Relaxed structures from a DFT study of CH adsorbed on Si-terminated tetragonal MoSi2(112)

They can include metastable forms and reference structures, such as a clean host or a free molecule. Learned potentials proposed many of the starting structures, and made any amorphous part.

A slab (CHMo24Si60), relaxed in rev-vdW-DF2 with the first 48 atoms held:
86
Lattice="12.8556 0 0 -3.222 9.6417 0 0 0 22.5" pbc="T T F"
Si 3.178 3.18 6
Si 9.606 3.18 6
Si -0.039 6.394 6
Si 6.389 6.394 6
Si 3.172 9.608 6
Si 9.6 9.608 6
Si 5.609 2.397 6.673
Si 12.036 2.397 6.673
Si 2.392 5.611 6.673
Si 8.82 5.611 6.673
Si -0.825 8.825 6.673
Si 5.603 8.825 6.673
Mo 1.581 1.583 7.321
Mo 8.009 1.583 7.321
Mo 4.793 4.797 7.321
Mo 11.22 4.797 7.321
Mo 1.576 8.011 7.321
Mo 8.004 8.011 7.321
Si 3.982 0.769 7.968
Si 10.41 0.769 7.968
Si 0.765 3.983 7.968
Si 7.193 3.983 7.968
Si 3.977 7.197 7.968
Si 10.404 7.197 7.968
Si 3.196 3.199 8.641
Si 9.624 3.199 8.641
Si -0.02 6.413 8.641
Si 6.407 6.413 8.641
Si 3.191 9.627 8.641
Si 9.619 9.627 8.641
Mo 5.597 2.385 9.289
Mo 12.024 2.385 9.289
Mo 2.38 5.599 9.289
Mo 8.808 5.599 9.289
Mo -0.836 8.813 9.289
Mo 5.591 8.813 9.289
Si 1.57 1.571 9.937
Si 7.997 1.571 9.937
Si 4.781 4.785 9.937
Si 11.209 4.785 9.937
Si 1.564 7.999 9.937
Si 7.992 7.999 9.937
Si 4 0.787 10.609
Si 10.428 0.787 10.609
Si 0.784 4.001 10.609
Si 7.212 4.001 10.609
Si 3.995 7.215 10.609
Si 10.423 7.215 10.609
Mo 3.184 3.187 11.257
Mo 9.632 3.2 11.321
Mo -0.033 6.403 11.266
Mo 6.393 6.405 11.258
Mo 3.183 9.623 11.267
Mo 9.616 9.615 11.28
Si 2.394 5.616 11.847
Si 5.611 8.819 11.843
Si 5.611 2.394 11.855
Si 12.033 2.394 11.917
Si 8.815 5.62 11.86
Si -0.821 8.816 11.853
Si 1.611 1.584 12.633
Si 7.981 1.583 12.715
Si -1.606 4.834 12.661
Si 4.762 4.798 12.723
Si 1.57 8.011 12.728
Si 7.985 8.03 12.699
Mo 4.015 0.812 13.177
Mo 10.451 0.789 13.187
Mo 0.813 4.018 13.163
Mo 7.206 4.036 13.164
Mo 4.008 7.232 13.171
Mo 10.434 7.236 13.174
Si 6.342 6.45 13.848
Si 6.356 0.016 13.871
Si 3.134 3.198 13.858
Si 9.458 3.286 13.876
Si -0.045 6.4 13.865
Si 9.615 9.618 13.887
Si 5.492 2.631 14.349
Si 2.371 5.719 14.329
Si -0.777 8.869 14.336
Si 5.482 9.012 14.314
Si -0.56 2.318 14.44
Si 8.642 5.898 14.351
C 10.524 2.288 14.957
H 10.181 2.016 15.959

A slab (CHMo24Si60), relaxed in rev-vdW-DF2 with the first 48 atoms held:
86
Lattice="12.8556 0 0 -3.222 9.6417 0 0 0 22.5" pbc="T T F"
Si 3.178 3.18 6
Si 9.606 3.18 6
Si -0.039 6.394 6
Si 6.389 6.394 6
Si 3.172 9.608 6
Si 9.6 9.608 6
Si 5.609 2.397 6.673
Si 12.036 2.397 6.673
Si 2.392 5.611 6.673
Si 8.82 5.611 6.673
Si -0.825 8.825 6.673
Si 5.603 8.825 6.673
Mo 1.581 1.583 7.321
Mo 8.009 1.583 7.321
Mo 4.793 4.797 7.321
Mo 11.22 4.797 7.321
Mo 1.576 8.011 7.321
Mo 8.004 8.011 7.321
Si 3.982 0.769 7.968
Si 10.41 0.769 7.968
Si 0.765 3.983 7.968
Si 7.193 3.983 7.968
Si 3.977 7.197 7.968
Si 10.404 7.197 7.968
Si 3.196 3.199 8.641
Si 9.624 3.199 8.641
Si -0.02 6.413 8.641
Si 6.407 6.413 8.641
Si 3.191 9.627 8.641
Si 9.619 9.627 8.641
Mo 5.597 2.385 9.289
Mo 12.024 2.385 9.289
Mo 2.38 5.599 9.289
Mo 8.808 5.599 9.289
Mo -0.836 8.813 9.289
Mo 5.591 8.813 9.289
Si 1.57 1.571 9.937
Si 7.997 1.571 9.937
Si 4.781 4.785 9.937
Si 11.209 4.785 9.937
Si 1.564 7.999 9.937
Si 7.992 7.999 9.937
Si 4 0.787 10.609
Si 10.428 0.787 10.609
Si 0.784 4.001 10.609
Si 7.212 4.001 10.609
Si 3.995 7.215 10.609
Si 10.423 7.215 10.609
Mo 3.185 3.187 11.266
Mo 9.628 3.198 11.27
Mo -0.027 6.395 11.264
Mo 6.4 6.415 11.291
Mo 3.184 9.619 11.268
Mo 9.605 9.609 11.269
Si 8.828 5.599 11.835
Si 5.594 2.398 11.855
Si 12.032 2.401 11.87
Si 2.388 5.62 11.857
Si -0.832 8.81 11.864
Si 5.604 8.832 11.856
Si 1.589 1.549 12.713
Si 7.995 1.569 12.676
Si -1.571 4.745 12.681
Si 4.78 4.781 12.721
Si 1.601 8.023 12.709
Si 7.989 8.038 12.696
Mo 4.017 0.806 13.179
Mo 10.464 0.843 13.194
Mo 0.837 4.012 13.164
Mo 7.211 4.018 13.155
Mo 4.007 7.249 13.171
Mo 10.454 7.181 13.183
Si 0.121 6.406 13.829
Si 3.221 3.137 13.861
Si 9.531 3.22 13.87
Si 6.332 6.427 13.876
Si 9.665 9.524 13.872
Si 3.2 9.601 13.88
Si 5.803 2.334 14.347
Si 8.699 5.774 14.299
Si -0.466 2.216 14.35
Si 2.676 5.475 14.354
Si -0.614 8.723 14.366
Si 5.677 8.908 14.352
C 10.419 4.992 14.454
H 11.037 4.968 15.357
